Relaxed point defects in MgF2 (Pbcn)

Each is one defect in a periodic cell, named by the atoms that it adds and removes. Nearby atoms may have rearranged, and its site needn't be the most stable one. Unless it was free, the lattice is the bulk crystal's, which may come from another functional.

One interstitial Be atom (BeF64Mg32), loosely relaxed in r2SCAN:
97
Lattice="9.1637 -5.5541 0 9.1637 5.5541 0 0 -5.5541 10.0897" pbc="T T T"
F 5.813 -3.425 0.382
F 10.404 -3.425 0.417
F 5.627 -0.663 0.406
F 1.09 -0.645 0.435
F 10.182 -0.641 0.426
F 14.741 -0.61 0.437
F 5.874 2.087 0.417
F 10.385 2.14 0.437
Mg 6.87 -1.913 1.236
Mg 16.01 -1.925 1.222
Mg 4.593 0.875 1.248
Mg 9.207 -4.712 1.257
Mg 2.32 -1.924 1.258
Mg 11.392 -1.906 1.298
Mg 9.131 0.857 1.264
Mg 13.735 0.88 1.266
F 7.946 -3.444 1.996
F 12.486 -3.414 2.095
F 3.554 -0.659 2.083
F 8.087 -0.659 2.132
F 17.276 -0.671 2.072
F 12.646 -0.636 2.111
F 7.926 2.136 2.112
F 12.527 2.132 2.103
F 10.219 -4.956 2.916
F 1.283 -2.198 2.911
F 5.875 -2.202 2.937
F 14.97 -2.17 2.912
F 14.789 0.545 2.876
F 5.635 0.626 2.905
F 10.365 -2.144 2.956
F 10.185 0.606 2.957
Mg 6.952 -3.846 3.596
Mg 9.189 -6.542 3.713
Mg 11.406 -3.643 3.745
Mg 4.605 -0.892 3.747
Mg 9.089 -0.915 3.84
Mg 13.726 -0.924 3.766
Mg 6.856 1.881 3.779
Mg 11.479 1.855 3.76
F 12.594 -4.916 4.544
F 8.138 -2.563 4.536
F 8.188 -5.099 4.563
F 3.427 -2.201 4.609
F 12.473 -2.159 4.634
F 17.105 -2.206 4.605
F 12.719 0.609 4.617
F 8.095 0.623 4.665
F 6.077 -3.758 5.323
F 5.608 -6.275 5.436
F 10.32 -6.332 5.36
F 1.315 -3.445 5.442
F 14.944 -3.363 5.445
F 5.477 -0.351 5.39
F 10.468 -3.499 5.484
F 10.163 -0.654 5.49
Be 7.309 -2.821 5.936
Mg 9.344 -4.914 6.22
Mg 13.565 -4.532 6.206
Mg 6.884 -7.463 6.281
Mg 11.552 -7.522 6.286
Mg 4.632 -4.723 6.281
Mg 11.415 -1.888 6.311
Mg 9.224 0.944 6.321
Mg 6.474 -0.969 6.916
F 8.02 -3.798 6.965
F 8.224 -6.315 7.103
F 12.667 -6.137 7.146
F 3.416 -3.428 7.146
F 17.115 -3.335 7.137
F 12.702 -0.645 7.135
F 12.464 -3.349 7.201
F 8.128 -0.195 7.425
F 14.783 -4.943 7.913
F 5.822 -7.71 7.971
F 10.461 -7.695 7.96
F 10.286 -4.967 7.971
F 1.168 -4.894 7.995
F 5.665 -4.934 7.957
F 10.353 -2.119 7.98
F 5.587 -2.067 8.33
Mg 6.878 -3.576 8.724
Mg 4.595 -6.42 8.812
Mg 9.18 -6.429 8.818
Mg 2.341 -3.625 8.841
Mg 11.38 -3.594 8.839
Mg 16.082 -3.633 8.814
Mg 13.537 -6.336 8.938
Mg 9.216 -0.812 8.874
F 8.13 -4.878 9.621
F 7.937 -2.105 9.642
F 7.923 -7.667 9.659
F 12.416 -7.653 9.738
F 3.565 -4.898 9.665
F 17.292 -4.874 9.742
F 12.636 -4.824 9.708
F 12.481 -2.11 9.655

One interstitial Be atom (BeF128Mg64, charge +2), relaxed in r2SCAN:
193
Lattice="-9.1637 0 -10.0897 -9.1637 0 10.0897 -9.1637 11.1081 0" pbc="T T T"
Mg -9.162 0.874 -8.83
Mg -11.454 3.648 -8.839
Mg -13.747 6.43 -8.842
Mg -16.039 9.196 -8.825
F -10.393 2.155 -7.978
F -14.799 4.919 -8.005
F -14.985 7.686 -7.977
F -19.383 10.486 -7.978
F -8.121 0.639 -7.15
F -12.491 3.425 -7.132
F -12.695 6.191 -7.114
F -17.082 8.977 -7.143
Mg -13.774 4.66 -6.37
Mg -11.455 1.873 -6.338
Mg -16.062 7.469 -6.322
Mg -18.34 10.237 -6.31
F -10.213 0.649 -5.45
F -14.798 6.154 -5.493
F -19.567 8.968 -5.459
F -5.645 0.623 -5.443
F -14.948 3.425 -5.432
F -10.421 3.418 -5.444
F -14.947 8.917 -5.426
F -10.38 6.23 -5.201
F -12.533 2.108 -4.661
F -7.929 2.129 -4.629
F -17.264 4.905 -4.621
F -17.055 7.662 -4.612
F -21.86 10.46 -4.623
F -17.279 10.461 -4.644
F -12.508 5.036 -4.494
F -12.42 7.466 -4.523
Mg -13.767 0.836 -3.783
Mg -9.146 0.835 -3.778
Mg -4.592 0.872 -3.774
Mg -11.455 3.44 -3.779
Mg -16.064 3.606 -3.778
Mg -6.847 3.606 -3.781
Be -11.45 6.188 -3.795
Mg -18.338 6.411 -3.775
Mg -14.028 6.442 -3.778
Mg -8.878 6.445 -3.779
Mg -20.62 9.184 -3.78
Mg -16.069 9.222 -3.773
Mg -11.455 9.303 -3.78
F -10.398 5.035 -3.067
F -10.492 7.467 -3.041
F -14.982 2.129 -2.931
F -10.381 2.104 -2.899
F -5.833 2.125 -2.921
F -19.369 4.898 -2.93
F -14.773 4.878 -2.935
F -19.568 7.679 -2.931
F -15.017 7.745 -2.88
F -23.961 10.464 -2.916
F -19.381 10.461 -2.936
F -14.794 10.459 -2.934
F -12.536 6.224 -2.354
F -12.7 0.649 -2.112
F -8.114 0.637 -2.099
F -3.513 0.609 -2.121
F -17.083 3.408 -2.095
F -12.491 3.414 -2.118
F -7.963 3.426 -2.129
F -17.26 6.184 -2.1
F -8.111 6.156 -2.065
F -12.471 8.945 -2.13
F -21.673 8.968 -2.101
F -17.103 8.974 -2.094
Mg -16.042 1.887 -1.257
Mg -18.328 4.682 -1.251
Mg -20.62 7.454 -1.261
Mg -22.901 10.237 -1.252
Mg -18.339 10.24 -1.255
Mg -13.753 10.241 -1.256
Mg -11.459 1.87 -1.221
Mg -6.883 1.902 -1.248
Mg -13.762 4.611 -1.241
Mg -9.141 4.661 -1.193
Mg -16.077 7.477 -1.221
Mg -11.451 7.511 -1.172
F -14.717 6.212 -0.503
F -14.791 0.638 -0.411
F -10.217 0.63 -0.39
F -5.631 0.641 -0.418
F -1.04 0.638 -0.42
F -19.564 3.417 -0.407
F -14.994 3.395 -0.405
F -10.423 3.424 -0.429
F -5.845 3.425 -0.425
F -19.372 6.192 -0.4
F -10.217 6.19 -0.447
F -5.63 6.193 -0.416
F -24.158 8.979 -0.416
F -19.569 8.967 -0.413
F -14.991 8.972 -0.41
F -10.389 8.973 -0.419
F -17.086 2.131 0.415
F -7.938 2.144 0.417
F -3.337 2.133 0.424
F -12.52 2.155 0.418
F -21.862 4.916 0.426
F -17.275 4.913 0.446
F -12.674 4.927 0.37
F -8.116 4.918 0.443
F -21.664 7.697 0.43
F -12.516 7.699 0.425
F -7.928 7.686 0.416
F -26.433 10.466 0.427
F -21.857 10.485 0.416
F -17.284 10.469 0.419
F -12.692 10.458 0.405
F -17.083 7.68 0.45
Mg -20.62 9.224 1.241
Mg -13.75 0.872 1.268
Mg -9.16 0.864 1.278
Mg -4.586 0.865 1.252
Mg -16.036 3.623 1.264
Mg -11.459 3.645 1.279
Mg -6.875 3.635 1.264
Mg -18.329 6.414 1.273
Mg -13.745 6.412 1.257
Mg -9.165 6.429 1.28
Mg -16.037 9.223 1.263
Mg -11.454 9.221 1.287
F -14.988 2.13 2.115
F -10.409 2.132 2.105
F -5.811 2.144 2.111
F -14.803 4.915 2.086
F -10.215 4.915 2.102
F -19.559 7.702 2.103
F -14.988 7.684 2.078
F -10.411 7.694 2.1
F -23.971 10.466 2.103
F -19.38 10.458 2.125
F -14.79 10.47 2.11
F -19.404 4.932 2.163
F -12.703 0.635 2.946
F -8.115 0.641 2.947
F -3.53 0.63 2.92
F -17.078 3.395 2.934
F -12.511 3.416 2.938
F -12.701 6.191 2.93
F -8.119 6.191 2.946
F -21.684 8.977 2.946
F -17.081 8.975 2.938
F -12.504 8.968 2.942
F -7.904 3.423 2.953
F -17.366 6.219 3.038
Mg -20.626 7.515 3.696
Mg -15.996 7.481 3.748
Mg -16.031 1.887 3.786
Mg -11.455 1.904 3.785
Mg -6.864 1.902 3.777
Mg -18.31 4.609 3.768
Mg -13.748 4.682 3.781
Mg -9.17 4.675 3.791
Mg -11.456 7.454 3.791
Mg -18.32 10.241 3.785
Mg -13.734 10.241 3.784
Mg -22.947 10.251 3.768
F -10.232 0.609 4.649
F -5.635 0.636 4.628
F -14.993 3.41 4.626
F -10.402 3.402 4.636
F -14.813 6.189 4.629
F -10.208 6.187 4.632
F -14.97 8.975 4.623
F -19.604 8.943 4.658
F -17.059 7.75 5.408
F -21.897 10.43 5.448
F -12.504 2.114 5.464
F -7.913 2.124 5.45
F -17.3 4.881 5.463
F -12.707 4.899 5.461
F -12.507 7.681 5.461
F -17.281 10.461 5.462
Mg -9.154 0.873 6.304
Mg -11.455 3.638 6.309
Mg -13.738 6.414 6.305
Mg -16.005 9.226 6.301
F -15.019 7.668 7.141
F -10.405 2.116 7.156
F -14.816 4.911 7.151
F -19.338 10.428 7.17
F -8.1 0.622 7.973
F -12.509 3.404 7.983
F -12.705 6.19 7.987
F -17.124 8.92 7.955
Mg -11.455 1.905 8.834
Mg -13.744 4.677 8.827
Mg -16.013 7.472 8.851
Mg -18.291 10.25 8.851

One interstitial Be atom (BeF128Mg64, charge +1, atomic moments summing to 0.5 μB), relaxed in r2SCAN:
193
Lattice="-9.1637 0 -10.0897 -9.1637 0 10.0897 -9.1637 11.1081 0" pbc="T T T"
Mg -13.78 6.397 -8.873
Mg -9.152 0.9 -8.81
Mg -11.474 3.649 -8.833
Mg -16.022 9.176 -8.823
F -10.408 2.155 -7.986
F -14.824 4.907 -7.992
F -14.975 7.676 -7.984
F -19.376 10.476 -7.993
F -12.518 3.388 -7.167
F -12.711 6.105 -7.233
F -8.134 0.65 -7.15
F -17.063 8.971 -7.142
Mg -11.455 1.887 -6.311
Mg -13.763 4.647 -6.328
Mg -16.033 7.448 -6.311
Mg -18.327 10.23 -6.313
F -10.212 0.627 -5.464
F -5.743 0.63 -5.54
F -14.991 3.412 -5.467
F -10.4 3.392 -5.479
F -10.193 6.119 -5.487
F -14.765 6.195 -5.478
F -14.943 8.949 -5.454
F -19.567 8.966 -5.467
F -12.324 7.481 -4.738
F -12.502 2.114 -4.641
F -7.915 2.117 -4.629
F -17.272 4.917 -4.637
F -12.708 4.865 -4.646
F -17.065 7.681 -4.632
F -21.869 10.454 -4.638
F -17.273 10.452 -4.631
Be -11.077 8.293 -4.217
Mg -4.785 1.007 -3.898
Mg -9.168 0.849 -3.789
Mg -13.746 0.856 -3.791
Mg -11.451 3.608 -3.799
Mg -6.882 3.633 -3.783
Mg -16.021 3.66 -3.79
Mg -9.045 6.263 -3.823
Mg -18.329 6.427 -3.797
Mg -13.75 6.379 -3.799
Mg -20.621 9.194 -3.791
Mg -16.029 9.192 -3.795
Mg -11.845 10.252 -3.173
F -10.374 7.513 -3.071
F -14.964 2.152 -2.953
F -10.174 4.852 -2.966
F -10.408 2.11 -2.94
F -5.866 2.176 -2.881
F -19.376 4.914 -2.95
F -14.785 4.92 -2.93
F -19.57 7.684 -2.947
F -14.949 7.699 -2.948
F -23.96 10.455 -2.945
F -19.371 10.453 -2.941
F -14.797 10.51 -2.93
F -3.501 0.604 -2.182
F -12.696 0.637 -2.115
F -8.114 0.64 -2.1
F -17.074 3.419 -2.122
F -12.488 3.429 -2.112
F -7.952 3.428 -2.112
F -17.266 6.193 -2.126
F -12.672 6.229 -2.139
F -8.097 6.164 -2.113
F -21.674 8.962 -2.115
F -17.064 8.977 -2.114
F -12.628 9.04 -1.89
Mg -15.982 1.944 -1.258
Mg -11.456 1.901 -1.262
Mg -18.319 4.686 -1.287
Mg -13.713 4.701 -1.263
Mg -16.037 7.45 -1.27
Mg -20.624 7.452 -1.274
Mg -22.908 10.235 -1.27
Mg -18.331 10.233 -1.265
Mg -6.944 1.946 -1.226
Mg -9.184 4.683 -1.247
Mg -11.471 7.491 -1.247
Mg -13.93 10.274 -1.142
F -10.397 9.005 -0.461
F -14.778 0.647 -0.423
F -10.22 0.631 -0.404
F -5.665 0.706 -0.39
F -1.027 0.672 -0.387
F -19.566 3.441 -0.412
F -14.956 3.439 -0.424
F -10.409 3.413 -0.407
F -5.862 3.433 -0.408
F -19.371 6.184 -0.445
F -14.77 6.209 -0.425
F -10.213 6.225 -0.445
F -5.651 6.181 -0.439
F -24.153 8.966 -0.422
F -19.576 8.97 -0.437
F -15.055 8.962 -0.367
F -17.068 2.148 0.404
F -12.505 2.14 0.411
F -7.964 2.142 0.444
F -3.343 2.13 0.398
F -21.882 4.892 0.389
F -17.264 4.902 0.387
F -12.677 4.925 0.412
F -8.134 4.92 0.415
F -21.678 7.676 0.411
F -17.092 7.677 0.403
F -12.491 7.694 0.435
F -7.928 7.694 0.411
F -21.857 10.466 0.407
F -17.297 10.461 0.432
F -12.732 10.5 0.423
F -26.402 10.486 0.475
Mg -13.744 0.874 1.247
Mg -16.012 3.652 1.237
Mg -18.3 6.391 1.212
Mg -20.62 9.205 1.228
Mg -9.187 0.851 1.282
Mg -4.59 0.896 1.296
Mg -11.459 3.636 1.27
Mg -6.906 3.654 1.271
Mg -13.74 6.426 1.269
Mg -9.174 6.427 1.261
Mg -16.083 9.183 1.301
Mg -11.46 9.222 1.255
F -19.54 7.674 1.997
F -14.986 2.139 2.089
F -10.42 2.116 2.129
F -5.839 2.148 2.112
F -19.402 4.931 2.089
F -14.788 4.912 2.104
F -10.22 4.912 2.103
F -15.001 7.683 2.112
F -10.402 7.708 2.096
F -23.946 10.45 2.075
F -19.391 10.44 2.149
F -14.821 10.472 2.105
F -12.705 0.637 2.925
F -3.539 0.631 2.942
F -17.087 3.415 2.893
F -12.506 3.409 2.944
F -7.938 3.414 2.946
F -17.284 6.178 2.914
F -12.696 6.192 2.94
F -8.118 6.194 2.932
F -21.625 8.93 2.948
F -12.51 8.975 2.927
F -8.146 0.634 2.974
F -17.111 8.955 2.967
Mg -20.582 7.295 3.56
Mg -16.077 1.932 3.741
Mg -18.332 4.64 3.731
Mg -22.928 10.226 3.727
Mg -11.466 1.894 3.799
Mg -6.876 1.906 3.778
Mg -13.744 4.677 3.783
Mg -9.174 4.684 3.784
Mg -16.038 7.437 3.78
Mg -11.456 7.466 3.774
Mg -18.337 10.225 3.817
Mg -13.757 10.226 3.782
F -5.646 0.631 4.625
F -14.972 3.376 4.641
F -10.404 3.396 4.636
F -14.801 6.175 4.627
F -10.216 6.193 4.622
F -19.451 8.676 4.574
F -15.003 8.96 4.625
F -10.254 0.585 4.712
F -7.905 2.156 5.45
F -17.238 4.844 5.383
F -12.51 7.689 5.449
F -22.007 10.689 5.391
F -12.545 2.172 5.469
F -12.696 4.917 5.457
F -17.067 7.633 5.473
F -17.305 10.439 5.493
Mg -9.07 0.925 6.339
Mg -11.458 3.663 6.302
Mg -13.743 6.423 6.298
Mg -16.028 9.179 6.309
F -10.404 2.151 7.15
F -14.805 4.903 7.134
F -14.989 7.678 7.152
F -19.256 10.675 7.333
F -8.011 0.661 8.011
F -12.517 3.393 7.978
F -12.705 6.181 7.977
F -17.092 8.962 7.986
Mg -11.417 1.954 8.849
Mg -13.767 4.671 8.81
Mg -16.039 7.456 8.824
Mg -18.209 10.276 8.91
